Relaxed surfaces of FeIrB2O6 (R-3)

Miller indices refer to the conventional cell with roughly a = 4.7 Å, c = 14.5 Å. A slab's termination, or an adsorbate's site, needn't be the most stable one. Unless it was free, the lattice is the bulk crystal's, which may come from another functional.

A (10-14) slab with H2O added as an adsorbate (16 B, 8 Fe, 2 H, 8 Ir and 49 O atoms), relaxed in r2SCAN+U with the first 24 atoms held:
83
Lattice="4.669 7.2455 0 -4.669 7.2455 0 0 0 24.0248" pbc="T T F"
O -0.663 7.494 5.941
O 4.006 7.494 5.941
O 0.832 3.925 5.984
O 0.832 11.171 5.984
O -1.305 4.81 6.621
O -3.26 8.473 6.631
O 1.409 8.472 6.631
O -1.305 12.056 6.622
B 0.004 1.171 6.657
B 0.089 4.805 6.675
Ir -2.282 6.643 6.748
Ir 2.387 6.643 6.748
B 0.004 8.416 6.657
B 0.089 12.051 6.675
Fe -2.377 10.296 6.825
Fe 2.292 10.296 6.825
O -0.687 2.094 7.457
O -0.687 9.34 7.457
O 0.704 5.713 7.552
O 0.704 12.958 7.552
O -1.645 6.961 8.598
O 3.024 6.96 8.598
O 1.662 3.305 8.673
O 1.662 10.55 8.673
Ir -0.015 2.394 9.393
O -0.957 4.227 9.416
Fe 0.022 6.008 9.382
O -3.725 7.827 9.378
O 0.944 7.824 9.381
B -2.358 7.855 9.386
B 2.312 7.854 9.386
Ir -0.015 9.638 9.39
O -0.958 11.469 9.421
Fe 0.02 13.254 9.384
B -2.327 4.211 9.454
B 2.341 4.207 9.464
O -3.025 5.111 10.208
O 1.647 5.103 10.234
O -1.667 8.709 10.205
O 3.003 8.709 10.2
O 0.675 2.692 11.309
O -0.688 6.346 11.316
O 3.996 6.335 11.306
O 0.687 9.941 11.296
O -1.387 3.585 12.109
B -0.008 3.612 12.081
Ir -2.341 5.421 12.118
Ir 2.341 5.4 12.141
O -3.296 7.238 12.131
B 0.008 7.192 12.134
O 1.376 7.215 12.142
Fe -2.377 9.037 12.125
Fe 2.329 9.027 12.132
O -1.39 10.809 12.11
B -0.019 10.83 12.056
B -0.005 14.454 12.121
O 0.658 11.746 12.838
O 0.675 4.493 12.861
O -0.7 8.1 12.918
O 3.96 8.073 12.93
O -1.702 5.754 14.026
O -3.057 9.336 14.04
O 1.626 9.324 13.955
O 2.985 5.66 14.122
Fe 0.058 12.002 14.675
Fe -0.044 4.783 14.754
B -2.347 6.662 14.849
Ir -0.043 8.394 14.768
B 2.236 10.216 14.835
Ir -0.076 1.151 14.872
O -1.035 2.929 14.904
O -3.767 6.618 14.885
O 0.923 6.596 14.904
B 2.309 6.623 14.888
B -2.377 10.158 14.902
O -1.014 10.25 14.879
O 1.514 11.118 15.525
O -1.659 7.545 15.589
O 2.973 7.531 15.64
O 1.546 3.696 15.809
H 1.069 3.04 16.397
O 0.458 1.515 16.698
H -0.319 1.337 17.248

A (10-14) slab with H2O added as an adsorbate (16 B, 8 Fe, 2 H, 8 Ir and 49 O atoms), relaxed in r2SCAN+U with the first 24 atoms held:
83
Lattice="4.669 7.2455 0 -4.669 7.2455 0 0 0 24.0248" pbc="T T F"
O -0.663 7.494 5.941
O 4.006 7.494 5.941
O 0.832 3.925 5.984
O 0.832 11.171 5.984
O -1.305 4.81 6.621
O -3.26 8.473 6.631
O 1.409 8.472 6.631
O -1.305 12.056 6.622
B 0.004 1.171 6.657
B 0.089 4.805 6.675
Ir -2.282 6.643 6.748
Ir 2.387 6.643 6.748
B 0.004 8.416 6.657
B 0.089 12.051 6.675
Fe -2.377 10.296 6.825
Fe 2.292 10.296 6.825
O -0.687 2.094 7.457
O -0.687 9.34 7.457
O 0.704 5.713 7.552
O 0.704 12.958 7.552
O -1.645 6.961 8.598
O 3.024 6.96 8.598
O 1.662 3.305 8.673
O 1.662 10.55 8.673
Ir -0.015 2.397 9.396
O -0.958 4.229 9.417
Fe 0.024 6.008 9.381
O -3.725 7.827 9.383
O 0.945 7.825 9.382
B -2.357 7.856 9.386
B 2.313 7.855 9.387
Ir -0.016 9.638 9.388
O -0.96 11.471 9.419
Fe 0.02 13.254 9.379
B -2.328 4.21 9.455
B 2.339 4.207 9.464
O -3.028 5.107 10.213
O 1.643 5.103 10.233
O -1.665 8.709 10.2
O 3.006 8.706 10.204
O 0.681 2.709 11.312
O -0.675 6.34 11.317
O 3.987 6.329 11.315
O 0.684 9.935 11.295
O -1.385 3.577 12.108
B -0.009 3.608 12.098
Ir -2.324 5.409 12.117
Ir 2.337 5.399 12.145
O -3.288 7.221 12.127
B 0.017 7.186 12.139
O 1.386 7.217 12.147
Fe -2.367 9.04 12.129
Fe 2.316 9.036 12.127
O -1.38 10.816 12.103
B -0.012 10.834 12.057
B 0.013 14.431 12.121
O 0.674 11.736 12.843
O 0.657 4.495 12.902
O -0.694 8.086 12.924
O 3.972 8.075 12.918
O -1.649 5.728 14.021
O -3.021 9.319 13.966
O 1.622 9.335 13.964
O 3.028 5.698 14.074
Fe 0.041 11.988 14.676
Ir -0.043 1.147 14.762
B -2.341 6.64 14.808
Ir -0.041 8.4 14.77
B -2.401 10.226 14.836
B 2.259 10.215 14.839
O -1.024 2.95 14.884
Fe 0.032 4.751 14.858
O -3.74 6.562 14.874
O 0.945 6.58 14.908
B 2.342 6.626 14.873
O -1.001 10.231 14.877
O 1.544 3.838 15.56
O -1.677 7.537 15.579
O 3.017 7.548 15.585
O 1.544 11.109 15.567
H -1.842 4.631 16.52
O -0.962 5.064 16.681
H -1.144 6.019 16.758

A (10-14) slab with H2O added as an adsorbate (16 B, 8 Fe, 2 H, 8 Ir and 49 O atoms), relaxed in r2SCAN+U with the first 24 atoms held:
83
Lattice="4.669 7.2455 0 -4.669 7.2455 0 0 0 24.0248" pbc="T T F"
O -0.663 7.494 5.941
O 4.006 7.494 5.941
O 0.832 3.925 5.984
O 0.832 11.171 5.984
O -1.305 4.81 6.621
O -3.26 8.473 6.631
O 1.409 8.472 6.631
O -1.305 12.056 6.622
B 0.004 1.171 6.657
B 0.089 4.805 6.675
Ir -2.282 6.643 6.748
Ir 2.387 6.643 6.748
B 0.004 8.416 6.657
B 0.089 12.051 6.675
Fe -2.377 10.296 6.825
Fe 2.292 10.296 6.825
O -0.687 2.094 7.457
O -0.687 9.34 7.457
O 0.704 5.713 7.552
O 0.704 12.958 7.552
O -1.645 6.961 8.598
O 3.024 6.96 8.598
O 1.662 3.305 8.673
O 1.662 10.55 8.673
Ir -0.016 2.393 9.39
O -0.958 4.227 9.419
Fe 0.022 6.01 9.379
O -3.725 7.826 9.379
O 0.944 7.823 9.383
B -2.357 7.855 9.388
B 2.313 7.855 9.388
Ir -0.015 9.636 9.392
O -0.958 11.469 9.418
Fe 0.02 13.254 9.382
B -2.328 4.207 9.461
B 2.342 4.207 9.46
O -3.025 5.104 10.227
O 1.645 5.105 10.225
O -1.665 8.707 10.204
O 3.003 8.709 10.2
O 0.683 2.698 11.299
O -0.68 6.344 11.322
O 3.992 6.323 11.306
O 0.686 9.929 11.302
O -1.384 3.58 12.104
B -0.015 3.592 12.064
Ir -2.329 5.414 12.129
Ir 2.346 5.405 12.129
O -3.302 7.227 12.135
B 0.012 7.191 12.141
O 1.379 7.218 12.145
Fe -2.368 9.029 12.139
Fe 2.325 9.023 12.149
O -1.381 10.815 12.103
B -0.01 10.83 12.06
B -0.011 14.448 12.123
O 0.669 11.737 12.846
O 0.67 4.491 12.855
O -0.701 8.079 12.942
O 3.948 8.086 12.903
O -3.024 9.349 13.985
O 1.637 9.337 13.986
O -1.64 5.716 14.062
O 3.02 5.698 14.067
Fe 0.045 4.761 14.687
Fe 0.052 12.009 14.686
Ir -0.031 1.169 14.803
Ir -0.038 8.408 14.786
B -2.402 10.269 14.833
O -1.019 3.01 14.912
O -3.732 6.576 14.877
B -2.334 6.619 14.868
O 0.93 6.576 14.895
B 2.341 6.636 14.865
B 2.254 10.25 14.857
O -1.015 10.251 14.906
O 1.508 11.134 15.544
O 1.518 3.877 15.571
O -1.67 7.524 15.626
O 2.999 7.551 15.586
H -3.011 8.29 16.597
O 0.764 1.465 16.701
H 0.941 2.429 16.729

A (10-14) slab with NH3 added as an adsorbate (16 B, 8 Fe, 3 H, 8 Ir, 1 N and 48 O atoms), relaxed in r2SCAN+U with the first 24 atoms held:
84
Lattice="4.669 7.2455 0 -4.669 7.2455 0 0 0 24.0248" pbc="T T F"
O -0.663 7.494 5.941
O 4.006 7.494 5.941
O 0.832 3.925 5.984
O 0.832 11.171 5.984
O -1.305 4.81 6.621
O -3.26 8.473 6.631
O 1.409 8.472 6.631
O -1.305 12.056 6.622
B 0.004 1.171 6.657
B 0.089 4.805 6.675
Ir -2.282 6.643 6.748
Ir 2.387 6.643 6.748
B 0.004 8.416 6.657
B 0.089 12.051 6.675
Fe -2.377 10.296 6.825
Fe 2.292 10.296 6.825
O -0.687 2.094 7.457
O -0.687 9.34 7.457
O 0.704 5.713 7.552
O 0.704 12.958 7.552
O -1.645 6.961 8.598
O 3.024 6.96 8.598
O 1.662 3.305 8.673
O 1.662 10.55 8.673
Ir -0.015 2.396 9.396
O -0.958 4.228 9.418
Fe 0.022 6.007 9.381
O -3.726 7.825 9.383
O 0.945 7.826 9.38
B -2.358 7.855 9.386
B 2.313 7.855 9.387
Ir -0.016 9.638 9.387
O -0.959 11.472 9.419
Fe 0.021 13.254 9.38
B -2.328 4.208 9.459
B 2.339 4.209 9.461
O -3.026 5.103 10.223
O 1.641 5.103 10.228
O -1.666 8.708 10.2
O 3.006 8.706 10.203
O 0.68 2.707 11.311
O -0.68 6.335 11.315
O 3.985 6.328 11.314
O 0.682 9.935 11.294
O -1.386 3.572 12.108
B -0.01 3.604 12.097
Ir -2.325 5.404 12.129
Ir 2.334 5.396 12.14
O -3.291 7.216 12.138
B 0.014 7.182 12.134
O 1.382 7.215 12.139
Fe -2.371 9.038 12.131
Fe 2.316 9.033 12.124
O -1.384 10.812 12.105
B -0.015 10.834 12.054
B 0.009 14.425 12.127
O 0.665 11.741 12.838
O 0.654 4.495 12.899
O -0.7 8.078 12.92
O 3.964 8.068 12.923
O -3.037 9.328 13.966
O 1.625 9.324 13.955
O -1.66 5.714 14.052
O 3.025 5.696 14.067
Fe 0.034 11.983 14.675
Ir -0.045 1.145 14.765
B -2.35 6.634 14.837
Ir -0.05 8.406 14.762
B -2.414 10.222 14.849
B 2.249 10.212 14.837
O -1.031 2.95 14.897
Fe 0.022 4.766 14.856
O -3.752 6.558 14.9
O 0.951 6.589 14.888
B 2.346 6.63 14.864
O -1.018 10.23 14.881
O 1.532 3.828 15.586
O 3.025 7.531 15.601
O -1.69 7.558 15.573
O 1.509 11.089 15.554
H -1.726 4.671 16.824
N -0.784 5.067 16.825
H -0.842 6.051 17.066
H -0.202 4.573 17.492

A (10-14) slab with NH3 added as an adsorbate (16 B, 8 Fe, 3 H, 8 Ir, 1 N and 48 O atoms), relaxed in r2SCAN+U with the first 24 atoms held:
84
Lattice="4.669 7.2455 0 -4.669 7.2455 0 0 0 24.0248" pbc="T T F"
O -0.663 7.494 5.941
O 4.006 7.494 5.941
O 0.832 3.925 5.984
O 0.832 11.171 5.984
O -1.305 4.81 6.621
O -3.26 8.473 6.631
O 1.409 8.472 6.631
O -1.305 12.056 6.622
B 0.004 1.171 6.657
B 0.089 4.805 6.675
Ir -2.282 6.643 6.748
Ir 2.387 6.643 6.748
B 0.004 8.416 6.657
B 0.089 12.051 6.675
Fe -2.377 10.296 6.825
Fe 2.292 10.296 6.825
O -0.687 2.094 7.457
O -0.687 9.34 7.457
O 0.704 5.713 7.552
O 0.704 12.958 7.552
O -1.645 6.961 8.598
O 3.024 6.96 8.598
O 1.662 3.305 8.673
O 1.662 10.55 8.673
Ir -0.011 2.4 9.392
O -0.962 4.229 9.419
Fe 0.019 6.008 9.382
O -3.723 7.83 9.384
O 0.944 7.83 9.376
B -2.354 7.855 9.392
B 2.309 7.854 9.375
Ir -0.018 9.641 9.395
O -0.96 11.474 9.423
Fe 0.024 13.255 9.387
B -2.333 4.215 9.457
B 2.339 4.212 9.456
O -3.03 5.111 10.221
O 1.635 5.109 10.207
O -1.663 8.704 10.214
O 3.006 8.715 10.186
O 0.687 2.704 11.311
O -0.666 6.338 11.313
O 3.972 6.358 11.315
O 0.677 9.936 11.307
O -1.379 3.579 12.119
B -0.001 3.601 12.099
Ir -2.319 5.413 12.136
Ir 2.323 5.408 12.118
B 0.015 7.179 12.141
O 1.384 7.239 12.131
Fe 2.342 9.054 12.059
O -1.382 10.82 12.124
B -0.001 10.86 12.081
B -0.001 14.45 12.138
O -3.298 7.218 12.154
Fe -2.368 9.034 12.152
O 0.669 4.474 12.907
O 3.983 8.114 12.94
O 0.687 11.745 12.854
O -0.719 8.04 12.956
O 1.637 9.341 13.935
O -1.626 5.622 14.026
O 2.979 5.735 13.997
O -2.965 9.265 14.036
Fe -0.054 12.089 14.725
Ir 0.098 0.963 14.84
Fe -0.031 4.732 14.847
B 2.324 6.594 14.837
Ir -0.009 8.452 14.76
O 0.933 6.613 14.872
B -2.389 10.235 14.874
O -0.978 10.266 14.928
O -1.011 2.728 15.089
B 2.376 9.548 15.058
B -2.116 6.337 15.219
O -3.595 6.456 15.205
O 1.529 3.866 15.553
O 3.066 7.425 15.624
O -1.543 7.66 15.56
O 1.446 9.417 16.189
N -1.479 5.4 16.326
H -2.042 4.609 16.62
H 1.857 8.827 16.838
H -1.191 5.901 17.158

A (10-14) slab with NH3 added as an adsorbate (16 B, 8 Fe, 3 H, 8 Ir, 1 N and 48 O atoms), relaxed in r2SCAN+U with the first 24 atoms held:
84
Lattice="4.669 7.2455 0 -4.669 7.2455 0 0 0 24.0248" pbc="T T F"
O -0.663 7.494 5.941
O 4.006 7.494 5.941
O 0.832 3.925 5.984
O 0.832 11.171 5.984
O -1.305 4.81 6.621
O -3.26 8.473 6.631
O 1.409 8.472 6.631
O -1.305 12.056 6.622
B 0.004 1.171 6.657
B 0.089 4.805 6.675
Ir -2.282 6.643 6.748
Ir 2.387 6.643 6.748
B 0.004 8.416 6.657
B 0.089 12.051 6.675
Fe -2.377 10.296 6.825
Fe 2.292 10.296 6.825
O -0.687 2.094 7.457
O -0.687 9.34 7.457
O 0.704 5.713 7.552
O 0.704 12.958 7.552
O -1.645 6.961 8.598
O 3.024 6.96 8.598
O 1.662 3.305 8.673
O 1.662 10.55 8.673
Ir -0.015 2.393 9.389
O -0.957 4.227 9.419
Fe 0.021 6.01 9.378
O -3.724 7.825 9.379
O 0.944 7.822 9.383
B -2.356 7.856 9.39
B 2.312 7.855 9.387
Ir -0.016 9.635 9.393
O -0.957 11.468 9.419
Fe 0.02 13.253 9.382
B -2.327 4.207 9.46
B 2.342 4.206 9.461
O -3.023 5.105 10.224
O 1.646 5.105 10.226
O -1.665 8.706 10.208
O 3.002 8.711 10.197
O 0.688 2.703 11.295
O -0.68 6.343 11.321
O 3.997 6.319 11.304
O 0.687 9.929 11.303
O -1.382 3.581 12.105
B -0.013 3.594 12.06
Ir -2.329 5.415 12.127
Ir 2.349 5.409 12.128
O -3.299 7.225 12.136
B 0.013 7.193 12.138
O 1.38 7.221 12.143
Fe 2.333 9.022 12.147
O -1.381 10.814 12.11
B -0.01 10.828 12.061
B -0.01 14.455 12.116
Fe -2.374 9.029 12.15
O 0.671 4.495 12.85
O 0.67 11.736 12.846
O -0.701 8.081 12.938
O 3.96 8.104 12.882
O -3.038 9.345 14.003
O 1.64 9.341 13.988
O -1.648 5.711 14.061
O 3.027 5.719 14.063
Fe 0.041 4.759 14.678
Fe 0.048 12.005 14.678
Ir -0.044 1.167 14.837
Ir -0.042 8.407 14.783
B -2.414 10.268 14.847
O -1.028 3.014 14.934
O -3.733 6.571 14.904
B -2.332 6.619 14.876
O 0.929 6.579 14.89
B 2.336 6.631 14.874
O -1.023 10.247 14.916
B 2.246 10.253 14.863
O 1.52 3.907 15.558
O -1.651 7.514 15.626
O 2.993 7.527 15.632
O 1.496 11.128 15.56
N 0.572 1.427 16.759
H -3.174 8.239 16.854
H 0.658 2.421 16.968
H -0.096 0.988 17.388

A (10-14) slab (16 B, 8 Fe, 8 Ir and 48 O atoms), relaxed in r2SCAN+U with the first 24 atoms held:
80
Lattice="4.669 7.2455 0 -4.669 7.2455 0 0 0 24.0248" pbc="T T F"
O -0.663 7.494 5.941
O 4.006 7.494 5.941
O 0.832 3.925 5.984
O 0.832 11.171 5.984
O -1.305 4.81 6.621
O -3.26 8.473 6.631
O 1.409 8.472 6.631
O -1.305 12.056 6.622
B 0.004 1.171 6.657
B 0.089 4.805 6.675
Ir -2.282 6.643 6.748
Ir 2.387 6.643 6.748
B 0.004 8.416 6.657
B 0.089 12.051 6.675
Fe -2.377 10.296 6.825
Fe 2.292 10.296 6.825
O -0.687 2.094 7.457
O -0.687 9.34 7.457
O 0.704 5.713 7.552
O 0.704 12.958 7.552
O -1.645 6.961 8.598
O 3.024 6.96 8.598
O 1.662 3.305 8.673
O 1.662 10.55 8.673
Ir -0.016 2.392 9.391
O -0.958 4.226 9.419
Fe 0.022 6.009 9.38
O -3.725 7.824 9.383
O 0.945 7.824 9.382
B -2.356 7.855 9.389
B 2.313 7.855 9.389
Ir -0.016 9.637 9.391
O -0.958 11.471 9.419
Fe 0.021 13.254 9.38
B -2.328 4.207 9.461
B 2.341 4.208 9.46
O -3.024 5.105 10.225
O 1.645 5.105 10.225
O -1.665 8.707 10.204
O 3.005 8.706 10.205
O 0.683 2.691 11.298
O -0.677 6.335 11.319
O 3.992 6.334 11.319
O 0.683 9.936 11.299
O -1.384 3.57 12.104
B -0.013 3.588 12.063
Ir -2.326 5.404 12.133
Ir 2.343 5.404 12.133
O -3.286 7.217 12.142
B 0.014 7.186 12.135
O 1.383 7.217 12.142
Fe -2.363 9.032 12.143
Fe 2.306 9.032 12.143
O -1.384 10.815 12.104
B -0.013 10.833 12.063
B 0.014 14.432 12.135
O 0.665 4.491 12.851
O -0.696 8.08 12.926
O 3.973 8.081 12.925
O 0.665 11.737 12.851
O -3.046 9.33 13.971
O 1.623 9.329 13.97
O -1.655 5.701 14.067
O 3.014 5.701 14.066
Fe 0.036 4.744 14.698
Fe 0.036 11.99 14.698
Ir -0.059 1.153 14.776
Ir -0.059 8.399 14.776
B -2.43 10.236 14.848
B 2.239 10.236 14.848
O -1.036 2.985 14.901
O -3.751 6.568 14.893
B -2.346 6.625 14.867
O 0.918 6.568 14.892
B 2.323 6.625 14.867
O -1.036 10.231 14.902
O 1.496 3.87 15.54
O 1.496 11.116 15.539
O -1.679 7.548 15.583
O 2.99 7.548 15.582
